Relaxed structures: GaP/Al0.1875Ga0.8125As0.3125P0.6875 on GaP(001)

Each layer is strained to the substrate's lattice, and an alloy is one quasirandom cell.

A superlattice of the two layers (Al4As6Ga44P42), relaxed in r2SCAN:
96
Lattice="7.6863 0 0 0 7.6863 0 0 0 33.0155" pbc="T T T"
Ga 7.685 3.852 0.636
Ga -0.001 7.678 0.64
Ga 3.845 3.887 0.672
Ga 3.844 7.644 0.672
P 1.913 3.854 2.015
P 5.773 3.854 2.017
P 1.914 7.676 2.017
P 5.773 7.677 2.018
Ga 1.921 1.923 3.37
Ga 5.766 1.922 3.372
Ga 1.912 5.765 3.388
Ga 5.774 5.765 3.39
P 0 1.922 4.738
P 3.843 1.922 4.734
P 3.843 5.765 4.74
P 0 5.765 4.757
Ga 0 0.005 6.108
Ga 3.843 0.002 6.101
Ga 0 3.839 6.108
Ga 3.843 3.842 6.102
P 1.923 0.002 7.467
P 5.763 0.002 7.467
P 1.923 3.842 7.467
P 5.763 3.842 7.467
Ga 1.922 1.922 8.83
Ga 5.764 1.922 8.83
Ga 1.922 5.765 8.828
Ga 5.765 5.765 8.828
P 0 1.922 10.193
P 3.843 1.922 10.19
P 0 5.765 10.192
P 3.843 5.765 10.191
Ga 0.001 0 11.555
Ga 3.843 0.002 11.553
Ga 0.001 3.843 11.556
Ga 3.843 3.842 11.552
P 1.924 0.002 12.916
P 5.763 0.002 12.915
P 1.925 3.841 12.917
P 5.762 3.841 12.914
Ga 1.922 1.922 14.283
Ga 5.765 1.923 14.28
Ga 1.93 5.765 14.276
Ga 5.758 5.764 14.273
P 7.685 1.92 15.649
P 3.845 5.766 15.647
P 7.685 5.768 15.625
P 3.845 1.919 15.65
Ga 3.844 3.844 17.009
Ga 0 3.858 16.993
Ga 3.848 7.684 17.019
Al 7.682 7.674 17.004
P 1.917 3.854 18.362
P 5.771 3.855 18.365
P 1.915 7.672 18.368
P 5.771 7.672 18.388
Ga 1.887 1.923 19.703
Ga 5.801 1.934 19.716
Ga 5.763 5.75 19.769
Ga 1.923 5.76 19.752
P 0.008 1.93 21.104
As 3.837 1.931 21.129
P 0.008 5.752 21.13
P 3.834 5.753 21.137
Al 0.004 0.01 22.462
Ga 0.039 3.828 22.505
Ga 3.842 7.645 22.525
Ga 3.799 3.882 22.56
P 1.904 3.839 23.947
As 1.9 0.002 23.953
As 5.787 0.006 23.952
As 5.777 3.839 23.951
Ga 5.762 1.926 25.428
Ga 1.923 1.966 25.385
Al 1.871 5.719 25.352
Ga 5.813 5.763 25.396
P 0.01 1.93 26.777
P 3.833 1.931 26.782
P 0.013 5.758 26.779
As 3.83 5.755 26.778
Al 0.009 7.683 28.138
Ga 3.833 0.042 28.188
Ga 0 3.847 28.152
Ga 3.846 3.801 28.203
P 1.904 0 29.537
P 5.78 0.002 29.519
P 1.907 3.842 29.54
P 5.782 3.841 29.538
Ga 1.868 1.921 30.891
Ga 5.819 1.917 30.886
Ga 1.922 5.764 30.912
Ga 5.764 5.768 30.904
As 3.845 1.922 32.282
P 7.685 1.92 32.301
P 3.845 5.766 32.279
P 7.684 5.767 32.276
